Relaxed structures: Fm-3m NaI(100) on I-4 BAsO4(100)

3 cells of NaI(100) on 2 of BAsO4(100), with [011] along [010]; the film is strained by +0.5% and −1.4% in the plane and +0.4% along its normal. The learned potential PET-MAD placed the film on the substrate, for up to three pairs of terminations. DFT then relaxed up to 6 Å on each side of the interface, with the rest of the substrate held and the rest of the film rigid, and the same atoms of each slab alone.

The interface (18 As, 18 B, 18 I, 18 Na and 72 O atoms), relaxed in r2SCAN+rVV10:
144
Lattice="4.4472 0 0 0 13.6092 0 0 0 53.76" pbc="T T F"
O 2.957 4.058 7.362
O 2.957 10.863 7.362
O 0.923 5.933 8.054
O 0.923 12.737 8.054
As 2.28 4.945 8.501
As 2.28 11.75 8.501
B 0.138 6.535 8.997
B 0.138 13.34 8.997
O 3.295 6.198 9.246
O 3.295 13.002 9.246
O 0.7 0.785 9.706
O 0.7 7.59 9.706
O 1.547 4.258 9.901
O 1.547 11.063 9.901
O 3.2 2.603 10.183
O 3.2 9.407 10.183
As 4.418 1.728 10.934
B 2.213 3.441 10.885
As 4.418 8.532 10.934
B 2.213 10.245 10.885
O 1.208 2.638 11.617
O 1.208 9.442 11.617
O 2.947 4.206 11.909
O 2.947 11.011 11.909
O 3.715 0.8 12.151
O 3.715 7.605 12.151
O 0.993 6.006 12.417
O 0.993 12.811 12.417
B 0 0 13.143
As 2.224 5.103 13.143
B 0 6.805 13.143
As 2.224 11.908 13.143
O 3.455 6.006 13.877
O 3.455 12.811 13.877
O 0.734 0.798 14.135
O 0.734 7.603 14.135
O 1.49 4.2 14.375
O 1.49 11.005 14.375
O 3.216 2.604 14.633
O 3.216 9.409 14.633
As 0 1.701 15.367
B 2.224 3.402 15.367
As 0 8.506 15.367
B 2.224 10.207 15.367
O 1.232 2.604 16.101
O 1.232 9.409 16.101
O 2.957 4.2 16.359
O 2.957 11.005 16.359
O 3.714 0.798 16.599
O 3.714 7.603 16.599
O 0.992 6.006 16.857
O 0.992 12.811 16.857
B 0 0 17.591
As 2.224 5.103 17.591
B 0 6.805 17.591
As 2.224 11.908 17.591
O 3.455 6.006 18.324
O 3.455 12.811 18.324
O 0.734 0.798 18.583
O 0.734 7.603 18.583
O 1.49 4.2 18.822
O 1.49 11.005 18.822
O 3.216 2.604 19.081
O 3.216 9.409 19.081
As 0 1.701 19.814
B 2.224 3.402 19.814
As 0 8.506 19.814
B 2.224 10.207 19.814
O 1.232 2.604 20.548
O 1.232 9.409 20.548
O 2.957 4.2 20.806
O 2.957 11.005 20.806
O 3.714 0.798 21.046
O 3.714 7.603 21.046
O 0.992 6.006 21.304
O 0.992 12.811 21.304
As 2.217 5.097 22.036
B 4.442 6.798 22.028
As 2.221 11.908 22.029
B 4.442 13.605 22.032
O 3.449 6 22.759
O 3.449 12.807 22.758
O 0.721 0.794 23.033
O 0.733 7.6 23.016
O 1.482 4.196 23.26
O 1.492 11.01 23.253
O 3.242 9.445 23.527
O 3.193 2.594 23.571
As 0.035 8.547 24.219
As 0 1.707 24.252
B 2.2 3.423 24.301
B 2.239 10.245 24.273
O 1.197 2.605 25.005
O 1.255 9.41 24.973
O 2.911 11.06 25.246
O 2.881 4.228 25.273
O 3.74 0.748 25.476
O 3.768 7.621 25.457
O 1.251 6.311 25.863
O 1.172 12.995 25.943
B 4.394 6.586 26.143
B 4.321 13.312 26.189
As 2.215 5.042 26.638
As 2.183 11.728 26.659
O 3.65 5.896 27.045
O 3.542 12.684 27.117
O 1.511 10.775 27.751
O 1.514 4.281 27.858
I 3.797 7.519 30.06
Na 1.572 9.854 30.086
I 3.787 2.813 30.233
Na 1.531 5.082 30.195
I 3.796 12.078 30.441
Na 1.569 0.669 30.6
I 1.562 5.215 33.431
Na 3.786 7.488 33.384
Na 3.785 2.951 33.478
I 1.562 9.716 33.466
I 1.561 0.679 33.635
Na 3.784 11.971 33.562
Na 1.561 0.667 36.721
I 3.784 2.935 36.721
Na 1.561 5.203 36.721
I 3.784 7.471 36.721
Na 1.561 9.739 36.721
I 3.784 12.008 36.721
I 1.561 0.667 39.925
Na 3.784 2.935 39.925
I 1.561 5.203 39.925
Na 3.784 7.471 39.925
I 1.561 9.739 39.925
Na 3.784 12.008 39.925
I 3.787 2.936 43.088
I 3.787 7.472 43.088
I 3.787 12.008 43.088
Na 1.572 0.671 43.156
Na 1.572 5.207 43.156
Na 1.572 9.744 43.156
Na 3.792 2.934 46.193
Na 3.792 7.471 46.193
Na 3.792 12.007 46.193
I 1.567 0.665 46.372
I 1.567 5.201 46.372
I 1.567 9.738 46.372

The strained slab of Fm-3m NaI(100) alone (18 I and 18 Na atoms), relaxed in r2SCAN+rVV10:
36
Lattice="4.4472 0 0 0 13.6092 0 0 0 30.24" pbc="T T F"
I 3.777 2.936 7.075
I 3.781 7.468 7.074
I 3.785 12.008 7.075
Na 1.554 0.662 7.247
Na 1.566 5.195 7.245
Na 1.556 9.731 7.254
I 1.557 0.67 10.349
Na 3.782 2.934 10.277
Na 3.777 7.468 10.276
Na 3.779 12.011 10.275
I 1.552 5.206 10.351
I 1.556 9.743 10.354
Na 1.552 0.668 13.514
I 3.776 2.937 13.514
Na 1.552 5.205 13.514
I 3.776 7.473 13.514
Na 1.552 9.741 13.514
I 3.776 12.009 13.514
I 1.552 0.668 16.719
Na 3.776 2.937 16.719
I 1.552 5.205 16.719
Na 3.776 7.473 16.719
I 1.552 9.741 16.719
Na 3.776 12.009 16.719
Na 1.564 0.673 19.949
I 3.779 2.937 19.881
Na 1.564 5.209 19.949
I 3.779 7.474 19.881
Na 1.564 9.745 19.949
I 3.779 12.01 19.881
Na 3.784 2.936 22.987
Na 3.784 7.472 22.987
Na 3.784 12.009 22.987
I 1.558 0.667 23.166
I 1.558 5.203 23.166
I 1.558 9.739 23.166
